Relaxed surfaces of YAlS3 (Pnma)

Miller indices refer to the conventional cell with roughly a = 6.7 Å, b = 9.1 Å, c = 6.2 Å. A slab's termination, or an adsorbate's site, needn't be the most stable one. Unless it was free, the lattice is the bulk crystal's, which may come from another functional.

A (121) slab (16 Al, 48 S and 16 Y atoms), relaxed in r2SCAN with the first 32 atoms held:
80
Lattice="9.2341 0 0 -0.7593 12.9064 0 0 0 27.5877" pbc="T T F"
S 0.143 4.772 11.38
Y 0.026 1.928 11.737
Y 4.337 1.692 11.97
S 4.38 11.958 12.127
Al 2.498 4.704 12.181
Al 7.115 4.704 12.181
S -0.143 10.356 12.235
Al 2.119 11.157 12.181
Al 6.736 11.157 12.181
Y 0.66 7.716 12.392
Y 4.971 7.479 12.624
S 4.854 4.636 12.981
S 7.499 6.79 13.302
S 2.077 2.694 13.423
S 2.92 9.152 13.418
S 8.162 0.15 13.485
S 1.831 5.976 14.102
S 7.917 3.433 14.165
S 6.314 9.881 14.169
S 1.735 12.243 14.285
S 5.14 1.49 14.607
Y 4.263 11.554 14.963
Y -0.66 11.317 15.196
Al 2.878 1.423 15.407
Al 7.495 1.423 15.407
Al 2.498 7.876 15.407
Al 7.115 7.876 15.407
S 0.143 8.677 15.353
S 4.854 7.074 15.461
Y 5.656 4.435 15.618
Y 0.734 4.198 15.85
S 0.616 1.355 16.207
S 6.407 4.092 7.472
S 1.086 12.717 7.532
S 1.841 6.052 7.674
S 7.172 9.992 7.789
S 4.566 7.995 8.094
S 5.184 0.745 8.559
Y 4.319 5.342 8.608
Al 6.828 2.363 8.846
Y 8.737 5.114 8.768
Al 2.918 1.043 8.945
S 9.062 2.44 8.875
Al 2.313 7.833 9.042
Al 6.727 8.247 9.181
Y 5.084 11.058 9.15
Y -0.001 11.033 9.264
S -0.106 7.931 9.639
S 2.535 10.028 9.87
S 3.153 3.224 9.976
S 6.407 6.072 10.214
S 7.193 12.441 10.31
S 2.188 0.213 10.99
S 2.978 6.625 10.959
S 5.944 9.318 11.004
S 6.668 2.666 11.132
S 3.325 3.46 16.456
S 7.805 5.914 16.598
S 3.29 9.715 16.584
S 6.257 12.408 16.629
S 2.041 6.592 17.277
S 3.587 0.055 17.374
S 6.84 2.903 17.612
S 6.699 9.005 17.718
S 0.106 11.102 17.949
Y 0.001 8 18.324
Y 4.15 7.975 18.437
Al 2.508 10.786 18.407
Al 6.921 11.2 18.546
Al 7.076 5.084 18.643
S 0.932 3.686 18.712
Al 3.165 3.763 18.742
Y 1.256 1.012 18.82
Y 5.674 0.784 18.979
S 4.81 5.381 19.029
S 4.669 11.038 19.493
S 2.062 9.041 19.799
S 8.153 0.075 19.914
S 3.586 2.034 20.116
S 8.148 6.315 20.055

A (121) slab (16 Al, 48 S and 16 Y atoms), relaxed in r2SCAN with the first 32 atoms held:
80
Lattice="9.2341 0 0 -0.7593 12.9064 0 0 0 28.8213" pbc="T T F"
S 0.143 11.116 11.997
Y 0.026 8.273 12.354
Y 4.337 8.036 12.587
S 5.14 5.396 12.743
Al 2.878 4.595 12.798
Al 7.495 4.595 12.798
Al 2.498 11.048 12.798
Al 7.115 11.048 12.798
S 0.616 3.793 12.852
Y 1.419 1.154 13.008
Y 5.73 0.917 13.241
S 4.854 10.98 13.598
S 8.258 0.228 13.919
S 3.679 2.59 14.035
S 2.077 9.038 14.04
S 8.162 6.495 14.102
S 1.831 12.32 14.719
S 7.074 3.319 14.786
S 7.917 9.777 14.781
S 2.494 5.681 14.902
S 5.14 7.835 15.223
Y 5.023 4.991 15.58
Y 0.1 4.755 15.813
Al 3.258 1.314 16.024
Al 7.875 1.314 16.024
S 0.902 2.115 15.969
Al 2.878 7.767 16.024
Al 7.495 7.767 16.024
S 5.613 0.512 16.078
Y 5.656 10.779 16.235
Y 0.734 10.543 16.467
S 0.616 7.699 16.824
S 7.081 12.718 7.621
S 7.87 3.458 8.258
S 6.687 9.607 8.318
S 2.059 12.105 8.383
S 5.135 1.61 8.741
Y 4.837 11.662 8.835
Al 7.572 1.39 9.174
Y -0.469 11.309 9.233
S 4.58 6.878 9.418
S 0.506 8.599 9.402
Al 3.064 1.058 9.663
Al 6.58 7.95 9.749
Y 5.653 4.203 9.792
Al 2.565 8.024 9.924
S 0.704 1.237 10.196
Y 0.384 3.956 10.167
S 3.081 3.511 10.511
S 7.782 5.985 10.635
S 3.486 9.877 10.818
S 6.356 12.356 10.901
S 6.999 2.725 11.515
S 2.033 6.556 11.594
S 3.646 0.174 11.701
S 6.738 8.892 11.813
S 3.256 9.923 17.009
S 7.107 5.734 17.12
S 7.961 12.259 17.227
S 3.753 3.184 17.306
S 3.637 6.459 17.92
S 6.507 8.939 18.003
S 2.211 12.83 18.186
S 7.672 2.398 18.31
S 0.814 4.672 18.625
Y 1.135 1.953 18.654
Al 7.428 10.791 18.897
Y 5.1 1.706 19.03
Al 3.414 10.865 19.073
Al 7.689 4.851 19.159
S 0.253 10.216 19.419
S 5.413 11.937 19.403
Al 3.181 4.519 19.647
Y 1.229 7.506 19.589
Y 5.156 7.153 19.986
S 5.618 4.298 20.081
S 7.934 6.71 20.438
S 3.307 9.208 20.504
S 2.883 2.45 20.564
S 2.912 6.097 21.2

A (100) slab (8 Al, 24 S and 8 Y atoms), relaxed in r2SCAN:
40
Lattice="6.2553 0 0 0 9.0489 0 0 0 27.9906" pbc="T T F"
S 4.193 4.776 7.777
S 4.193 8.798 7.777
S 0.76 6.787 8.406
Y 3.39 2.262 8.656
S 6.004 2.262 8.789
Al 6.064 4.764 9.069
Al 6.064 8.809 9.069
Y 3.252 6.787 9.417
S 1.922 0.468 10.203
S 1.922 4.056 10.203
S 5.111 5.076 11.147
S 5.111 8.497 11.147
Y 0.243 2.262 11.563
S 2.301 6.787 12.037
S 3.866 2.262 12.314
Al 3.058 4.577 12.273
Al 3.058 8.997 12.273
Y 6.069 6.787 13.097
S 1.117 0.531 13.562
S 1.117 3.993 13.562
S 4.244 5.056 14.429
S 4.244 8.517 14.429
Y 2.941 2.262 14.894
Al 6.185 0.052 15.718
Al 6.185 4.472 15.718
S 0.738 6.787 15.677
S 5.428 2.262 15.954
Y 3.371 6.787 16.427
S 1.984 0.552 16.843
S 1.984 3.972 16.843
S 5.049 4.992 17.787
S 5.049 8.581 17.787
Y 0.124 2.262 18.574
Al 2.936 0.24 18.922
Al 2.936 4.284 18.922
S 2.876 6.787 19.202
Y 0.263 6.787 19.335
S 3.888 2.262 19.585
S 1.065 0.251 20.213
S 1.065 4.273 20.213

A (101) slab (12 Al, 36 S and 12 Y atoms), relaxed in r2SCAN:
60
Lattice="9.0489 0 0 0 9.2341 0 0 0 29.1111" pbc="T T F"
S 0.532 1.508 7.651
S 3.992 1.508 7.651
Y 2.262 3.535 8.253
Y 2.262 9.074 8.729
S 2.262 6.275 8.865
S 4.944 4.271 9.194
S 8.629 4.271 9.194
S 6.787 1.174 9.46
Al 4.683 1.995 9.791
Al 8.89 1.995 9.791
Al 0.101 6.287 10.162
Al 4.424 6.287 10.162
S 2.262 2.205 10.49
S 6.787 6.755 10.497
S 0.416 8.527 10.643
S 4.109 8.527 10.643
Y 6.787 4.192 11.484
Y 6.787 9.157 11.831
S 5.019 2.198 12.212
S 8.554 2.198 12.212
S 0.585 5.504 12.286
S 3.94 5.504 12.286
Y 2.262 7.825 12.624
Y 2.262 3.405 12.921
S 2.262 0.937 13.94
S 5.057 8.336 13.929
S 8.516 8.336 13.929
S 6.787 5.302 14.038
Al 0 1.359 14.556
Al 4.524 1.359 14.556
Al 0 5.976 14.556
Al 4.524 5.976 14.556
S 2.262 6.651 15.073
S 6.787 1.782 15.171
S 0.533 3.617 15.182
S 3.992 3.617 15.182
Y 6.787 8.548 16.19
Y 6.787 4.128 16.487
S 5.109 6.449 16.825
S 8.464 6.449 16.825
S 0.495 0.521 16.899
S 4.03 0.521 16.899
Y 2.262 2.796 17.28
Y 2.262 7.761 17.627
S 4.94 3.426 18.468
S 8.633 3.426 18.468
S 6.787 0.514 18.621
S 2.262 5.198 18.614
Al 4.625 5.666 18.95
Al 8.948 5.666 18.95
Al 0.159 0.724 19.321
Al 4.366 0.724 19.321
S 2.262 1.544 19.651
S 0.42 7.682 19.918
S 4.105 7.682 19.918
S 6.787 5.678 20.246
Y 6.787 2.879 20.382
Y 6.787 8.418 20.858
S 5.057 1.211 21.461
S 8.516 1.211 21.461

A (110) slab (8 Al, 24 S and 8 Y atoms), relaxed in r2SCAN with the first 14 atoms held:
40
Lattice="6.2553 0 0 0 11.3147 0 0 0 26.4733" pbc="T T F"
S 5.108 6.986 11.192
Al 0 2.498 11.879
Al 3.128 8.156 11.879
S 1.147 9.325 12.565
Y 2.902 0.276 12.686
S 2.352 6.231 13.082
S 1.98 2.831 13.193
S 5.108 4.205 13.28
S 5.48 0.805 13.391
Y 6.03 6.76 13.787
S 4.275 9.025 13.909
Al 3.128 4.537 14.595
Al 0 10.195 14.595
S 1.98 0.049 15.281
S 2.412 1.768 7.47
S 5.32 11.19 7.989
S 4.833 4.876 8.373
Y 0.076 2.323 8.471
Al 3.438 0.626 9.03
S 1.742 7.474 9.444
Al 0.116 5.945 9.523
Y 0.12 9.651 10.001
S 1.042 4.08 10.39
S 1.183 0.789 10.572
S 4.302 2.159 10.622
S 3.754 10.002 10.564
Y 3.557 4.728 10.946
Y 0.429 2.308 15.527
S 1.174 4.877 15.852
S 4.31 6.247 15.901
S 0.627 8.349 15.909
S 4.17 2.956 16.083
Y 3.248 8.699 16.472
Al 3.243 1.091 16.951
S 4.869 10.877 17.029
Al 0.311 6.41 17.443
Y 3.204 4.713 18.002
S 1.705 2.16 18.1
S 2.192 7.161 18.484
S 5.54 5.268 19.003
